Relaxed surfaces of Ce2Ni5Cu5 (Pmmm)

Miller indices refer to the conventional cell with roughly a = 3.9 Å, b = 5.0 Å, c = 8.7 Å. A slab's termination, or an adsorbate's site, needn't be the most stable one. Unless it was free, the lattice is the bulk crystal's, which may come from another functional.

A (011) slab (8 Ce, 20 Cu and 20 Ni atoms, net moment 5.2 μB), relaxed in RPBE with the first 20 atoms held:
48
Lattice="4.0122 0 0 0 20.3245 0 0 0 22.9642" pbc="T T F"
Ni 2.006 1.228 10.009
Ni 2.006 3.756 10.009
Cu 2.006 6.309 10.009
Ni 2.006 8.862 10.009
Ni 2.006 11.39 10.009
Ni 2.006 13.919 10.009
Cu 2.006 16.471 10.009
Ni 2.006 19.024 10.009
Cu 0 2.494 10.745
Cu 0 12.657 10.745
Cu 0 7.597 10.758
Cu 0 17.759 10.758
Ni 2.006 2.478 12.206
Ce 0 5.025 12.217
Ni 2.006 7.572 12.228
Ce 0 10.106 12.217
Ni 2.006 12.64 12.206
Ce 0 15.187 12.217
Ni 2.006 17.734 12.228
Ce 0 20.268 12.217
Ce 0 2.501 7.848
Ce 0 7.675 7.813
Ce 0 12.663 7.848
Ce 0 17.837 7.813
Ni 2.006 4.973 7.869
Ni 2.006 10.07 7.891
Ni 2.006 15.135 7.869
Ni 2.006 20.232 7.891
Cu 0 5.05 9.26
Cu 0 10.139 9.311
Cu 0 15.212 9.26
Cu 0 20.301 9.311
Cu 0 2.43 13.864
Cu 0 7.541 13.894
Cu 0 12.592 13.864
Cu 0 17.703 13.894
Ni 2.006 1.082 14.175
Ni 2.006 6.177 14.187
Ni 2.006 8.874 14.219
Ni 2.006 11.244 14.175
Ni 2.006 16.339 14.187
Ni 2.006 19.037 14.219
Cu 2.006 3.737 14.388
Cu 2.006 13.899 14.388
Cu 0 5.07 15.078
Cu 0 10.068 15.059
Cu 0 15.232 15.078
Cu 0 20.231 15.059

A (011) slab (8 Ce, 20 Cu and 20 Ni atoms, net moment 5.2 μB), relaxed in RPBE with the first 24 atoms held:
48
Lattice="4.0122 0 0 0 20.3245 0 0 0 22.9642" pbc="T T F"
Cu 0 5.07 6.636
Cu 0 15.232 6.636
Cu 0 10.068 6.656
Cu 0 20.231 6.656
Cu 2.006 3.737 7.326
Cu 2.006 13.899 7.326
Ni 2.006 1.082 7.539
Ni 2.006 6.177 7.527
Ni 2.006 8.874 7.496
Ni 2.006 11.244 7.539
Ni 2.006 16.339 7.527
Ni 2.006 19.037 7.496
Cu 0 7.541 7.82
Cu 0 17.703 7.82
Cu 0 2.43 7.85
Cu 0 12.592 7.85
Ni 2.006 2.478 9.508
Ce 0 5.025 9.497
Ni 2.006 7.572 9.486
Ce 0 10.106 9.497
Ni 2.006 12.64 9.508
Ce 0 15.187 9.497
Ni 2.006 17.734 9.486
Ce 0 20.268 9.497
Cu 0 2.499 10.991
Cu 0 7.594 11
Cu 0 12.661 10.991
Cu 0 17.756 11
Ni 2.006 3.762 11.734
Ni 2.006 8.861 11.709
Ni 2.006 13.925 11.734
Ni 2.006 19.023 11.709
Ni 2.006 1.29 11.795
Cu 2.006 6.343 11.756
Ni 2.006 11.452 11.795
Cu 2.006 16.505 11.756
Cu 0 10.158 12.409
Cu 0 20.32 12.409
Cu 0 5.079 12.469
Cu 0 15.242 12.469
Ni 2.006 10.01 13.842
Ni 2.006 20.172 13.842
Ce 0 2.532 13.882
Ni 2.006 4.953 13.867
Ce 0 7.718 13.934
Ce 0 12.694 13.882
Ni 2.006 15.116 13.867
Ce 0 17.88 13.934

A (011) slab with C added as an adsorbate (1 C, 16 Ce, 40 Cu and 40 Ni atoms, net moment 10.7 μB), relaxed in RPBE with the first 48 atoms held:
97
Lattice="8.0243 0 0 0 20.3245 0 0 0 22.9642" pbc="T T F"
Cu 0 5.07 6.636
Cu 4.012 5.07 6.636
Cu 0 15.232 6.636
Cu 4.012 15.232 6.636
Cu 0 10.068 6.656
Cu 4.012 10.068 6.656
Cu 0 20.231 6.656
Cu 4.012 20.231 6.656
Cu 2.006 3.737 7.326
Cu 6.018 3.737 7.326
Cu 2.006 13.899 7.326
Cu 6.018 13.899 7.326
Ni 2.006 1.082 7.539
Ni 6.018 1.082 7.539
Ni 2.006 6.177 7.527
Ni 6.018 6.177 7.527
Ni 2.006 8.874 7.496
Ni 6.018 8.874 7.496
Ni 2.006 11.244 7.539
Ni 6.018 11.244 7.539
Ni 2.006 16.339 7.527
Ni 6.018 16.339 7.527
Ni 2.006 19.037 7.496
Ni 6.018 19.037 7.496
Cu 0 7.541 7.82
Cu 4.012 7.541 7.82
Cu 0 17.703 7.82
Cu 4.012 17.703 7.82
Cu 0 2.43 7.85
Cu 4.012 2.43 7.85
Cu 0 12.592 7.85
Cu 4.012 12.592 7.85
Ni 2.006 2.478 9.508
Ni 6.018 2.478 9.508
Ce 0 5.025 9.497
Ce 4.012 5.025 9.497
Ni 2.006 7.572 9.486
Ni 6.018 7.572 9.486
Ce 0 10.106 9.497
Ce 4.012 10.106 9.497
Ni 2.006 12.64 9.508
Ni 6.018 12.64 9.508
Ce 0 15.187 9.497
Ce 4.012 15.187 9.497
Ni 2.006 17.734 9.486
Ni 6.018 17.734 9.486
Ce 0 20.268 9.497
Ce 4.012 20.268 9.497
Cu 0 2.523 11.021
Cu 4.012 2.477 10.977
Cu 0 7.571 11.021
Cu 4.012 7.619 10.994
Cu 0 12.67 10.988
Cu 4.012 12.661 10.998
Cu 0 17.743 10.996
Cu 4.012 17.761 11.009
Ni 2.001 8.845 11.736
Ni 6.023 8.845 11.736
Cu 2.011 16.492 11.743
Cu 6.013 16.492 11.743
Ni 1.989 19.007 11.709
Ni 6.036 19.007 11.709
Ni 2.008 1.278 11.8
Ni 6.016 1.278 11.8
Ni 2.071 3.752 11.777
Ni 5.954 3.752 11.777
Cu 2.059 6.323 11.757
Cu 5.966 6.323 11.757
Ni 1.992 11.444 11.778
Ni 6.032 11.444 11.778
Ni 2.006 13.914 11.754
Ni 6.018 13.914 11.754
Cu 0 5.037 12.266
Cu 0 10.133 12.436
Cu 4.012 10.171 12.367
Cu 0 20.313 12.43
Cu 4.012 20.255 12.376
Cu 0 15.233 12.462
Cu 4.012 15.218 12.481
Cu 4.012 5.064 12.703
Ni 2.044 10.074 13.843
Ni 5.981 10.074 13.843
Ni 2.032 20.159 13.843
Ni 5.992 20.159 13.843
Ce 4.012 2.396 13.864
Ce 0 2.547 13.922
Ni 1.762 5.012 13.935
Ni 6.262 5.012 13.935
Ce 4.012 7.799 13.942
Ce 0 12.688 13.883
Ce 4.012 12.659 13.895
Ni 1.998 15.157 13.871
Ni 6.027 15.157 13.871
Ce 0 17.841 13.94
Ce 0 7.632 13.971
Ce 4.012 17.841 13.959
C 0 5.119 14.464

A (011) slab with O added as an adsorbate (16 Ce, 40 Cu, 40 Ni and 1 O atoms, net moment 9.7 μB), relaxed in RPBE with the first 48 atoms held:
97
Lattice="8.0243 0 0 0 20.3245 0 0 0 22.9642" pbc="T T F"
Cu 0 5.07 6.636
Cu 4.012 5.07 6.636
Cu 0 15.232 6.636
Cu 4.012 15.232 6.636
Cu 0 10.068 6.656
Cu 4.012 10.068 6.656
Cu 0 20.231 6.656
Cu 4.012 20.231 6.656
Cu 2.006 3.737 7.326
Cu 6.018 3.737 7.326
Cu 2.006 13.899 7.326
Cu 6.018 13.899 7.326
Ni 2.006 1.082 7.539
Ni 6.018 1.082 7.539
Ni 2.006 6.177 7.527
Ni 6.018 6.177 7.527
Ni 2.006 8.874 7.496
Ni 6.018 8.874 7.496
Ni 2.006 11.244 7.539
Ni 6.018 11.244 7.539
Ni 2.006 16.339 7.527
Ni 6.018 16.339 7.527
Ni 2.006 19.037 7.496
Ni 6.018 19.037 7.496
Cu 0 7.541 7.82
Cu 4.012 7.541 7.82
Cu 0 17.703 7.82
Cu 4.012 17.703 7.82
Cu 0 2.43 7.85
Cu 4.012 2.43 7.85
Cu 0 12.592 7.85
Cu 4.012 12.592 7.85
Ni 2.006 2.478 9.508
Ni 6.018 2.478 9.508
Ce 0 5.025 9.497
Ce 4.012 5.025 9.497
Ni 2.006 7.572 9.486
Ni 6.018 7.572 9.486
Ce 0 10.106 9.497
Ce 4.012 10.106 9.497
Ni 2.006 12.64 9.508
Ni 6.018 12.64 9.508
Ce 0 15.187 9.497
Ce 4.012 15.187 9.497
Ni 2.006 17.734 9.486
Ni 6.018 17.734 9.486
Ce 0 20.268 9.497
Ce 4.012 20.268 9.497
Cu 4.013 2.491 10.988
Cu 8.023 2.491 10.988
Cu 4.014 7.595 11.046
Cu 8.023 7.594 11.046
Cu 0.003 12.676 10.982
Cu 4.01 12.676 10.982
Cu -0.001 17.761 11
Cu 4.013 17.761 11
Ni 2.006 8.92 11.616
Ni 2.006 3.771 11.669
Ni 6.018 3.764 11.696
Ni 6.019 8.875 11.708
Ni 2.006 13.94 11.743
Ni 6.019 13.929 11.737
Cu 2.006 16.51 11.742
Cu 6.018 16.506 11.746
Ni 2.006 19.022 11.708
Ni 6.018 19.019 11.713
Ni 2.006 1.291 11.792
Ni 6.018 1.287 11.79
Cu 2.007 6.343 11.788
Cu 6.019 6.332 11.781
Ni 2.006 11.482 11.835
Ni 6.019 11.46 11.768
Cu 4.019 10.155 12.394
Cu 8.018 10.154 12.396
Cu 0 20.315 12.409
Cu 4.012 20.314 12.408
Cu 0.001 5.082 12.489
Cu 4.012 5.082 12.49
Cu -0.001 15.245 12.469
Cu 4.013 15.244 12.47
Ni 2.008 10.095 13.827
Ni 6.018 10.115 13.828
Ni 2.006 20.168 13.843
Ni 6.018 20.178 13.843
Ce 4.014 2.509 13.902
Ce 8.022 2.51 13.902
Ni 2.006 4.689 13.862
Ni 6.019 4.765 13.876
Ce 4.024 12.685 13.871
Ce 8.021 12.687 13.871
Ni 6.019 15.146 13.866
Ni 2.006 15.178 13.866
Ce 0.005 17.869 13.94
Ce 4.008 17.868 13.94
Ce 0.107 7.749 14.053
Ce 3.915 7.751 14.053
O 2.011 8.378 14.913

A (011) slab with O added as an adsorbate (16 Ce, 40 Cu, 40 Ni and 1 O atoms, net moment 6.7 μB), relaxed in RPBE with the first 48 atoms held:
97
Lattice="8.0243 0 0 0 20.3245 0 0 0 22.9642" pbc="T T F"
Cu 0 5.07 6.636
Cu 4.012 5.07 6.636
Cu 0 15.232 6.636
Cu 4.012 15.232 6.636
Cu 0 10.068 6.656
Cu 4.012 10.068 6.656
Cu 0 20.231 6.656
Cu 4.012 20.231 6.656
Cu 2.006 3.737 7.326
Cu 6.018 3.737 7.326
Cu 2.006 13.899 7.326
Cu 6.018 13.899 7.326
Ni 2.006 1.082 7.539
Ni 6.018 1.082 7.539
Ni 2.006 6.177 7.527
Ni 6.018 6.177 7.527
Ni 2.006 8.874 7.496
Ni 6.018 8.874 7.496
Ni 2.006 11.244 7.539
Ni 6.018 11.244 7.539
Ni 2.006 16.339 7.527
Ni 6.018 16.339 7.527
Ni 2.006 19.037 7.496
Ni 6.018 19.037 7.496
Cu 0 7.541 7.82
Cu 4.012 7.541 7.82
Cu 0 17.703 7.82
Cu 4.012 17.703 7.82
Cu 0 2.43 7.85
Cu 4.012 2.43 7.85
Cu 0 12.592 7.85
Cu 4.012 12.592 7.85
Ni 2.006 2.478 9.508
Ni 6.018 2.478 9.508
Ce 0 5.025 9.497
Ce 4.012 5.025 9.497
Ni 2.006 7.572 9.486
Ni 6.018 7.572 9.486
Ce 0 10.106 9.497
Ce 4.012 10.106 9.497
Ni 2.006 12.64 9.508
Ni 6.018 12.64 9.508
Ce 0 15.187 9.497
Ce 4.012 15.187 9.497
Ni 2.006 17.734 9.486
Ni 6.018 17.734 9.486
Ce 0 20.268 9.497
Ce 4.012 20.268 9.497
Cu 0.01 2.487 10.988
Cu 4.002 2.487 10.988
Cu 4.018 7.597 11.047
Cu 8.018 7.597 11.047
Cu 0.004 12.675 10.988
Cu 4.009 12.675 10.988
Cu 4.018 17.749 10.998
Cu 8.019 17.749 10.998
Ni 6.018 3.736 11.693
Cu 2.006 6.274 11.652
Ni 2.006 11.416 11.703
Ni 6.018 11.421 11.706
Ni 6.018 13.903 11.741
Cu 2.006 16.476 11.702
Ni 2.006 18.994 11.696
Ni 6.018 18.993 11.727
Ni 2.006 1.247 11.799
Ni 6.018 1.257 11.766
Cu 6.018 6.325 11.788
Ni 2.006 8.83 11.778
Ni 6.018 8.859 11.752
Ni 2.006 13.894 11.8
Cu 6.018 16.481 11.756
Ni 2.006 3.704 11.858
Cu 4.015 10.105 12.42
Cu 8.022 10.105 12.42
Cu 0 20.271 12.412
Cu 4.012 20.271 12.412
Cu 4.021 5.034 12.455
Cu 8.015 5.034 12.455
Cu 0.002 15.197 12.477
Cu 4.011 15.197 12.477
Ni 2.006 10.302 13.823
Ni 6.018 10.299 13.841
Ni 2.006 20.114 13.844
Ni 6.018 20.21 13.838
Ce 4.046 2.475 13.875
Ce 7.99 2.475 13.875
Ni 6.018 4.776 13.862
Ni 2.006 5.102 13.873
Ce 4.041 12.616 13.895
Ce 7.995 12.616 13.895
Ni 6.018 15.115 13.872
Ni 2.006 15.334 13.874
Ce 0.04 17.81 13.943
Ce 3.973 17.81 13.943
Ce 0.157 7.624 14.043
Ce 3.855 7.624 14.043
O 2.006 6.841 14.894
